Relaxed structures from a DFT study of the etch step *CuF + *F → CuF2(g) (the Cu is an adatom, and takes F from the terrace) on Cu(100) with 3.9 F per nm² on its terrace

They can include metastable forms and reference structures, such as a clean host or a free molecule. Learned potentials proposed many of the starting structures, and made any amorphous part.

A slab (Cu65F5), relaxed in r2SCAN+rVV10 with the first 32 atoms held:
70
Lattice="10.07 0 0 0 10.07 0 0 0 20" pbc="T T F"
Cu 1.259 1.259 6
Cu 3.776 1.259 6
Cu 6.294 1.259 6
Cu 8.811 1.259 6
Cu 1.259 3.776 6
Cu 3.776 3.776 6
Cu 6.294 3.776 6
Cu 8.811 3.776 6
Cu 1.259 6.294 6
Cu 3.776 6.294 6
Cu 6.294 6.294 6
Cu 8.811 6.294 6
Cu 1.259 8.811 6
Cu 3.776 8.811 6
Cu 6.294 8.811 6
Cu 8.811 8.811 6
Cu 0 0 7.78
Cu 2.518 0 7.78
Cu 5.035 0 7.78
Cu 7.552 0 7.78
Cu 0 2.518 7.78
Cu 2.518 2.518 7.78
Cu 5.035 2.518 7.78
Cu 7.552 2.518 7.78
Cu 0 5.035 7.78
Cu 2.518 5.035 7.78
Cu 5.035 5.035 7.78
Cu 7.552 5.035 7.78
Cu 0 7.552 7.78
Cu 2.518 7.552 7.78
Cu 5.035 7.552 7.78
Cu 7.552 7.552 7.78
Cu 8.809 3.786 9.539
Cu 3.765 6.301 9.533
Cu 1.261 1.249 9.598
Cu 6.295 1.246 9.618
Cu 3.798 1.256 9.588
Cu 8.813 1.261 9.568
Cu 1.239 3.793 9.563
Cu 3.793 3.756 9.565
Cu 6.302 3.761 9.587
Cu 1.231 6.297 9.575
Cu 6.314 6.281 9.567
Cu 8.815 6.289 9.554
Cu 1.249 8.821 9.605
Cu 3.773 8.827 9.556
Cu 6.304 8.823 9.598
Cu 8.812 8.804 9.579
Cu 0.053 2.517 11.329
Cu 7.564 2.512 11.33
Cu 2.498 2.559 11.279
Cu 7.495 5.04 11.346
Cu 2.503 5.073 11.31
Cu 5.01 5.077 11.272
Cu 2.533 7.535 11.281
Cu 5.025 7.512 11.267
Cu 7.49 7.554 11.345
Cu 0.04 0.011 11.366
Cu 2.468 0.025 11.373
Cu 7.501 0.001 11.372
Cu 5.097 2.473 11.396
Cu 0.037 5.037 11.361
Cu 0.06 7.56 11.352
Cu 5.069 10.011 11.39
F 8.812 3.672 12.525
F 8.812 6.644 12.574
F 8.809 0.026 12.787
F 3.746 9.842 12.793
Cu 3.737 3.839 12.883
F 5.123 2.66 13.383

A slab (Cu65F5), relaxed in r2SCAN+rVV10 with the first 32 atoms held:
70
Lattice="10.07 0 0 0 10.07 0 0 0 20" pbc="T T F"
Cu 1.259 1.259 6
Cu 3.776 1.259 6
Cu 6.294 1.259 6
Cu 8.811 1.259 6
Cu 1.259 3.776 6
Cu 3.776 3.776 6
Cu 6.294 3.776 6
Cu 8.811 3.776 6
Cu 1.259 6.294 6
Cu 3.776 6.294 6
Cu 6.294 6.294 6
Cu 8.811 6.294 6
Cu 1.259 8.811 6
Cu 3.776 8.811 6
Cu 6.294 8.811 6
Cu 8.811 8.811 6
Cu 0 0 7.78
Cu 2.518 0 7.78
Cu 5.035 0 7.78
Cu 7.552 0 7.78
Cu 0 2.518 7.78
Cu 2.518 2.518 7.78
Cu 5.035 2.518 7.78
Cu 7.552 2.518 7.78
Cu 0 5.035 7.78
Cu 2.518 5.035 7.78
Cu 5.035 5.035 7.78
Cu 7.552 5.035 7.78
Cu 0 7.552 7.78
Cu 2.518 7.552 7.78
Cu 5.035 7.552 7.78
Cu 7.552 7.552 7.78
Cu 3.795 8.812 9.534
Cu 6.3 1.223 9.569
Cu 1.281 1.274 9.58
Cu 3.781 1.251 9.602
Cu 8.81 1.262 9.582
Cu 1.243 3.791 9.551
Cu 3.765 3.787 9.576
Cu 6.279 3.787 9.553
Cu 8.831 3.777 9.57
Cu 1.256 6.298 9.596
Cu 3.777 6.289 9.608
Cu 6.274 6.308 9.604
Cu 8.798 6.295 9.556
Cu 1.264 8.805 9.577
Cu 6.298 8.796 9.567
Cu 8.8 8.805 9.575
Cu 0.009 0.031 11.27
Cu 2.479 0.016 11.339
Cu 2.565 2.485 11.34
Cu 5.061 2.501 11.269
Cu 7.576 2.493 11.324
Cu 10.053 2.508 11.343
Cu 2.492 5.046 11.342
Cu 7.534 4.977 11.273
Cu 2.505 7.52 11.331
Cu 0.05 7.633 11.342
Cu 7.604 0.035 11.356
Cu 5.045 0.051 11.37
Cu 4.971 5.074 11.398
Cu 10.023 5.053 11.36
Cu 7.565 7.505 11.366
Cu 5.037 7.551 11.368
F 3.609 8.798 12.542
F 1.403 3.712 12.563
F 9.044 6.494 12.611
F 6.51 8.874 12.572
Cu 6.312 3.707 12.902
F 5.03 5.001 13.413

A slab (Cu65F5), relaxed in r2SCAN+rVV10 with the first 32 atoms held:
70
Lattice="10.07 0 0 0 10.07 0 0 0 20" pbc="T T F"
Cu 1.259 1.259 6
Cu 3.776 1.259 6
Cu 6.294 1.259 6
Cu 8.811 1.259 6
Cu 1.259 3.776 6
Cu 3.776 3.776 6
Cu 6.294 3.776 6
Cu 8.811 3.776 6
Cu 1.259 6.294 6
Cu 3.776 6.294 6
Cu 6.294 6.294 6
Cu 8.811 6.294 6
Cu 1.259 8.811 6
Cu 3.776 8.811 6
Cu 6.294 8.811 6
Cu 8.811 8.811 6
Cu 0 0 7.78
Cu 2.518 0 7.78
Cu 5.035 0 7.78
Cu 7.552 0 7.78
Cu 0 2.518 7.78
Cu 2.518 2.518 7.78
Cu 5.035 2.518 7.78
Cu 7.552 2.518 7.78
Cu 0 5.035 7.78
Cu 2.518 5.035 7.78
Cu 5.035 5.035 7.78
Cu 7.552 5.035 7.78
Cu 0 7.552 7.78
Cu 2.518 7.552 7.78
Cu 5.035 7.552 7.78
Cu 7.552 7.552 7.78
Cu 3.772 1.258 9.525
Cu 1.257 6.291 9.547
Cu 8.824 6.293 9.535
Cu 1.229 1.259 9.585
Cu 6.319 1.262 9.589
Cu 8.812 1.254 9.591
Cu 1.241 3.779 9.581
Cu 3.775 3.804 9.592
Cu 6.296 3.789 9.598
Cu 8.811 3.775 9.564
Cu 3.777 6.287 9.584
Cu 6.296 6.282 9.576
Cu 1.242 8.806 9.597
Cu 3.759 8.8 9.559
Cu 6.327 8.821 9.573
Cu 8.828 8.804 9.595
Cu 2.546 0.019 11.284
Cu 2.513 2.475 11.32
Cu 5.012 2.453 11.278
Cu 0.007 5.012 11.344
Cu 2.499 4.998 11.333
Cu 7.538 5.029 11.333
Cu 2.582 7.614 11.345
Cu 5.048 7.605 11.274
Cu 7.507 7.555 11.324
Cu 5.008 10.064 11.281
Cu 0.08 -0.001 11.385
Cu 0.063 2.513 11.369
Cu 7.479 2.512 11.362
Cu 5.078 5.108 11.4
Cu 0.03 7.56 11.36
Cu 7.47 10.055 11.387
F 8.732 6.31 12.505
F 1.553 6.392 12.576
F 8.8 3.146 12.668
F 8.816 9.938 12.774
Cu 3.786 3.675 12.898
F 5.003 5.029 13.402

A slab (Cu64F3), relaxed in r2SCAN+rVV10 with the first 32 atoms held:
67
Lattice="10.07 0 0 0 10.07 0 0 0 20" pbc="T T F"
Cu 1.259 1.259 6
Cu 3.776 1.259 6
Cu 6.294 1.259 6
Cu 8.811 1.259 6
Cu 1.259 3.776 6
Cu 3.776 3.776 6
Cu 6.294 3.776 6
Cu 8.811 3.776 6
Cu 1.259 6.294 6
Cu 3.776 6.294 6
Cu 6.294 6.294 6
Cu 8.811 6.294 6
Cu 1.259 8.811 6
Cu 3.776 8.811 6
Cu 6.294 8.811 6
Cu 8.811 8.811 6
Cu 0 0 7.78
Cu 2.518 0 7.78
Cu 5.035 0 7.78
Cu 7.552 0 7.78
Cu 0 2.518 7.78
Cu 2.518 2.518 7.78
Cu 5.035 2.518 7.78
Cu 7.552 2.518 7.78
Cu 0 5.035 7.78
Cu 2.518 5.035 7.78
Cu 5.035 5.035 7.78
Cu 7.552 5.035 7.78
Cu 0 7.552 7.78
Cu 2.518 7.552 7.78
Cu 5.035 7.552 7.78
Cu 7.552 7.552 7.78
Cu 8.811 3.782 9.545
Cu 1.235 1.259 9.595
Cu 3.776 1.258 9.553
Cu 6.317 1.255 9.595
Cu 8.811 1.259 9.591
Cu 1.242 3.784 9.583
Cu 3.775 3.775 9.554
Cu 6.305 3.778 9.58
Cu 1.243 6.291 9.584
Cu 3.776 6.295 9.553
Cu 6.31 6.288 9.584
Cu 8.811 6.289 9.551
Cu 1.235 8.814 9.596
Cu 3.778 8.812 9.552
Cu 6.321 8.81 9.597
Cu 8.812 8.811 9.592
Cu 2.542 0 11.293
Cu 5.01 -0.001 11.293
Cu 0.054 2.522 11.345
Cu 2.536 2.514 11.291
Cu 5.013 2.514 11.291
Cu 7.495 2.512 11.344
Cu 2.536 5.036 11.291
Cu 5.011 5.035 11.29
Cu 2.545 7.556 11.29
Cu 5.018 7.554 11.291
Cu 0.074 0.009 11.39
Cu 0.045 5.042 11.356
Cu 7.498 5.029 11.351
Cu 7.498 7.547 11.354
Cu 0.067 7.562 11.352
Cu 7.478 10.068 11.391
F 8.802 3.585 12.543
F 8.833 6.588 12.571
F 8.812 0.006 12.796

A slab (Cu64F3), relaxed in r2SCAN+rVV10 with the first 32 atoms held:
67
Lattice="10.07 0 0 0 10.07 0 0 0 20" pbc="T T F"
Cu 1.259 1.259 6
Cu 3.776 1.259 6
Cu 6.294 1.259 6
Cu 8.811 1.259 6
Cu 1.259 3.776 6
Cu 3.776 3.776 6
Cu 6.294 3.776 6
Cu 8.811 3.776 6
Cu 1.259 6.294 6
Cu 3.776 6.294 6
Cu 6.294 6.294 6
Cu 8.811 6.294 6
Cu 1.259 8.811 6
Cu 3.776 8.811 6
Cu 6.294 8.811 6
Cu 8.811 8.811 6
Cu 0 0 7.78
Cu 2.518 0 7.78
Cu 5.035 0 7.78
Cu 7.552 0 7.78
Cu 0 2.518 7.78
Cu 2.518 2.518 7.78
Cu 5.035 2.518 7.78
Cu 7.552 2.518 7.78
Cu 0 5.035 7.78
Cu 2.518 5.035 7.78
Cu 5.035 5.035 7.78
Cu 7.552 5.035 7.78
Cu 0 7.552 7.78
Cu 2.518 7.552 7.78
Cu 5.035 7.552 7.78
Cu 7.552 7.552 7.78
Cu 3.777 1.254 9.539
Cu 8.812 3.79 9.534
Cu 3.778 6.295 9.536
Cu 1.271 1.27 9.583
Cu 6.279 1.265 9.584
Cu 8.811 1.271 9.559
Cu 1.258 3.772 9.589
Cu 3.777 3.758 9.57
Cu 6.295 3.769 9.59
Cu 1.226 6.296 9.593
Cu 6.328 6.294 9.593
Cu 8.814 6.292 9.603
Cu 1.258 8.805 9.596
Cu 3.776 8.831 9.576
Cu 6.294 8.805 9.596
Cu 8.811 8.789 9.573
Cu 7.563 0.023 11.275
Cu 10.062 0.027 11.277
Cu 0.009 2.487 11.325
Cu 7.54 2.483 11.32
Cu 2.498 2.55 11.338
Cu 5.05 2.553 11.342
Cu 7.5 5.029 11.349
Cu 2.546 5.051 11.284
Cu 5.017 5.052 11.286
Cu 2.541 7.536 11.289
Cu 5.009 7.534 11.288
Cu 2.485 10.039 11.343
Cu 5.067 10.032 11.346
Cu 0.063 5.037 11.35
Cu 0.071 7.58 11.401
Cu 7.48 7.574 11.402
F 3.795 1.234 12.541
F 8.826 3.937 12.542
F 8.806 7.369 12.803

A slab (Cu64F3), relaxed in r2SCAN+rVV10 with the first 32 atoms held:
67
Lattice="10.07 0 0 0 10.07 0 0 0 20" pbc="T T F"
Cu 1.259 1.259 6
Cu 3.776 1.259 6
Cu 6.294 1.259 6
Cu 8.811 1.259 6
Cu 1.259 3.776 6
Cu 3.776 3.776 6
Cu 6.294 3.776 6
Cu 8.811 3.776 6
Cu 1.259 6.294 6
Cu 3.776 6.294 6
Cu 6.294 6.294 6
Cu 8.811 6.294 6
Cu 1.259 8.811 6
Cu 3.776 8.811 6
Cu 6.294 8.811 6
Cu 8.811 8.811 6
Cu 0 0 7.78
Cu 2.518 0 7.78
Cu 5.035 0 7.78
Cu 7.552 0 7.78
Cu 0 2.518 7.78
Cu 2.518 2.518 7.78
Cu 5.035 2.518 7.78
Cu 7.552 2.518 7.78
Cu 0 5.035 7.78
Cu 2.518 5.035 7.78
Cu 5.035 5.035 7.78
Cu 7.552 5.035 7.78
Cu 0 7.552 7.78
Cu 2.518 7.552 7.78
Cu 5.035 7.552 7.78
Cu 7.552 7.552 7.78
Cu 1.259 6.299 9.532
Cu 6.294 6.281 9.535
Cu 1.259 1.254 9.551
Cu 3.795 1.277 9.577
Cu 6.294 1.274 9.589
Cu 8.792 1.278 9.578
Cu 1.257 3.789 9.558
Cu 3.792 3.79 9.612
Cu 6.292 3.774 9.581
Cu 8.792 3.789 9.611
Cu 3.774 6.287 9.593
Cu 8.814 6.287 9.591
Cu 1.259 8.804 9.582
Cu 3.765 8.789 9.586
Cu 6.294 8.804 9.56
Cu 8.824 8.792 9.584
Cu 0 0.021 11.296
Cu 2.518 0.024 11.295
Cu 0.026 2.507 11.288
Cu 2.491 2.508 11.288
Cu 2.514 4.997 11.333
Cu 10.064 4.997 11.329
Cu 2.542 7.59 11.346
Cu 5.033 7.583 11.32
Cu 7.563 7.587 11.315
Cu 10.048 7.586 11.344
Cu 5.031 10.041 11.285
Cu 7.557 10.044 11.285
Cu 4.964 2.475 11.394
Cu 7.623 2.48 11.394
Cu 4.99 5.032 11.354
Cu 7.592 5.04 11.354
F 1.272 6.35 12.545
F 6.278 6.092 12.561
F 6.293 2.924 12.754

A slab (Cu65F5), relaxed in r2SCAN+rVV10 with the first 32 atoms held:
70
Lattice="10.07 0 0 0 10.07 0 0 0 20" pbc="T T F"
Cu 1.259 1.259 6
Cu 3.776 1.259 6
Cu 6.294 1.259 6
Cu 8.811 1.259 6
Cu 1.259 3.776 6
Cu 3.776 3.776 6
Cu 6.294 3.776 6
Cu 8.811 3.776 6
Cu 1.259 6.294 6
Cu 3.776 6.294 6
Cu 6.294 6.294 6
Cu 8.811 6.294 6
Cu 1.259 8.811 6
Cu 3.776 8.811 6
Cu 6.294 8.811 6
Cu 8.811 8.811 6
Cu 0 0 7.78
Cu 2.518 0 7.78
Cu 5.035 0 7.78
Cu 7.552 0 7.78
Cu 0 2.518 7.78
Cu 2.518 2.518 7.78
Cu 5.035 2.518 7.78
Cu 7.552 2.518 7.78
Cu 0 5.035 7.78
Cu 2.518 5.035 7.78
Cu 5.035 5.035 7.78
Cu 7.552 5.035 7.78
Cu 0 7.552 7.78
Cu 2.518 7.552 7.78
Cu 5.035 7.552 7.78
Cu 7.552 7.552 7.78
Cu 3.778 1.259 9.536
Cu 8.813 6.294 9.529
Cu 1.225 1.253 9.591
Cu 6.328 1.263 9.592
Cu 8.813 1.258 9.599
Cu 1.242 3.774 9.6
Cu 3.755 3.791 9.562
Cu 6.306 3.787 9.583
Cu 8.811 3.77 9.572
Cu 1.263 6.273 9.582
Cu 3.778 6.293 9.577
Cu 6.288 6.315 9.582
Cu 1.251 8.799 9.582
Cu 3.798 8.797 9.561
Cu 6.311 8.815 9.598
Cu 8.813 8.816 9.572
Cu 5.009 0.055 11.282
Cu 2.545 2.462 11.283
Cu 5.011 2.532 11.277
Cu 0.002 5.031 11.327
Cu 5.02 5.027 11.298
Cu 7.494 5.039 11.322
Cu 0.059 7.549 11.322
Cu 2.533 7.562 11.296
Cu 7.552 7.556 11.326
Cu 2.543 10.054 11.277
Cu 7.48 0.002 11.379
Cu 0.073 2.515 11.379
Cu 7.474 2.535 11.38
Cu 2.503 4.979 11.375
Cu 5.05 7.607 11.374
Cu 0.08 10.052 11.38
F 8.814 6.281 12.509
F 8.816 2.885 12.742
F 8.807 9.676 12.738
Cu 3.78 6.295 13.205
F 2.412 5.115 13.373
F 5.146 7.475 13.372

A slab (Cu65F5), relaxed in r2SCAN+rVV10 with the first 32 atoms held:
70
Lattice="10.07 0 0 0 10.07 0 0 0 20" pbc="T T F"
Cu 1.259 1.259 6
Cu 3.776 1.259 6
Cu 6.294 1.259 6
Cu 8.811 1.259 6
Cu 1.259 3.776 6
Cu 3.776 3.776 6
Cu 6.294 3.776 6
Cu 8.811 3.776 6
Cu 1.259 6.294 6
Cu 3.776 6.294 6
Cu 6.294 6.294 6
Cu 8.811 6.294 6
Cu 1.259 8.811 6
Cu 3.776 8.811 6
Cu 6.294 8.811 6
Cu 8.811 8.811 6
Cu 0 0 7.78
Cu 2.518 0 7.78
Cu 5.035 0 7.78
Cu 7.552 0 7.78
Cu 0 2.518 7.78
Cu 2.518 2.518 7.78
Cu 5.035 2.518 7.78
Cu 7.552 2.518 7.78
Cu 0 5.035 7.78
Cu 2.518 5.035 7.78
Cu 5.035 5.035 7.78
Cu 7.552 5.035 7.78
Cu 0 7.552 7.78
Cu 2.518 7.552 7.78
Cu 5.035 7.552 7.78
Cu 7.552 7.552 7.78
Cu 3.779 1.258 9.522
Cu 8.811 3.775 9.522
Cu 8.813 8.81 9.523
Cu 1.249 1.257 9.598
Cu 6.306 1.259 9.6
Cu 8.813 1.26 9.579
Cu 1.263 3.765 9.6
Cu 3.757 3.776 9.586
Cu 6.285 3.779 9.577
Cu 1.246 6.267 9.595
Cu 3.777 6.292 9.563
Cu 6.303 6.32 9.594
Cu 8.813 6.294 9.588
Cu 1.274 8.808 9.579
Cu 3.796 8.812 9.584
Cu 6.289 8.823 9.599
Cu 0.024 0.007 11.321
Cu 5.054 0.017 11.333
Cu 7.54 0.029 11.334
Cu 0.018 2.488 11.334
Cu 2.506 2.499 11.331
Cu 7.531 2.512 11.325
Cu 5.059 2.569 11.327
Cu 5.027 5.046 11.296
Cu 7.502 5.05 11.319
Cu 10.049 5.057 11.336
Cu 0.048 7.539 11.322
Cu 2.524 7.54 11.294
Cu 7.57 7.53 11.334
Cu 2.493 10.017 11.333
Cu 2.491 5.005 11.376
Cu 5.059 7.578 11.374
F 3.764 1.229 12.533
F 8.874 3.739 12.541
F 8.748 8.837 12.539
Cu 3.777 6.297 13.208
F 2.529 4.992 13.389
F 5.026 7.6 13.386

A slab (Cu65F5), relaxed in r2SCAN+rVV10 with the first 32 atoms held:
70
Lattice="10.07 0 0 0 10.07 0 0 0 20" pbc="T T F"
Cu 1.259 1.259 6
Cu 3.776 1.259 6
Cu 6.294 1.259 6
Cu 8.811 1.259 6
Cu 1.259 3.776 6
Cu 3.776 3.776 6
Cu 6.294 3.776 6
Cu 8.811 3.776 6
Cu 1.259 6.294 6
Cu 3.776 6.294 6
Cu 6.294 6.294 6
Cu 8.811 6.294 6
Cu 1.259 8.811 6
Cu 3.776 8.811 6
Cu 6.294 8.811 6
Cu 8.811 8.811 6
Cu 0 0 7.78
Cu 2.518 0 7.78
Cu 5.035 0 7.78
Cu 7.552 0 7.78
Cu 0 2.518 7.78
Cu 2.518 2.518 7.78
Cu 5.035 2.518 7.78
Cu 7.552 2.518 7.78
Cu 0 5.035 7.78
Cu 2.518 5.035 7.78
Cu 5.035 5.035 7.78
Cu 7.552 5.035 7.78
Cu 0 7.552 7.78
Cu 2.518 7.552 7.78
Cu 5.035 7.552 7.78
Cu 7.552 7.552 7.78
Cu 6.307 1.278 9.549
Cu 8.801 6.294 9.542
Cu 1.263 1.246 9.572
Cu 3.761 1.264 9.599
Cu 8.833 1.257 9.597
Cu 1.25 3.764 9.578
Cu 3.779 3.773 9.588
Cu 6.307 3.794 9.598
Cu 8.811 3.755 9.603
Cu 1.243 6.309 9.565
Cu 3.787 6.295 9.57
Cu 6.289 6.277 9.593
Cu 1.252 8.817 9.554
Cu 3.754 8.827 9.568
Cu 6.305 8.795 9.56
Cu 8.828 8.804 9.584
Cu 5.058 0.013 11.277
Cu 5.058 2.509 11.303
Cu 0.017 5.035 11.302
Cu 7.534 5.008 11.346
Cu 2.484 5.057 11.263
Cu 0.014 7.537 11.338
Cu 2.55 7.516 11.306
Cu 5.028 7.602 11.283
Cu 7.511 7.585 11.341
Cu 7.526 10.048 11.271
Cu 10.008 0.008 11.361
Cu 7.566 2.463 11.376
Cu 10.056 2.541 11.366
Cu 2.593 2.553 11.372
Cu 4.976 5.072 11.391
Cu 2.576 10.061 11.37
F 8.683 6.322 12.561
F 1.231 9.006 12.553
F 1.288 1.965 12.711
Cu 6.28 3.746 13.236
F 7.587 2.503 13.385
F 5.018 5.033 13.395
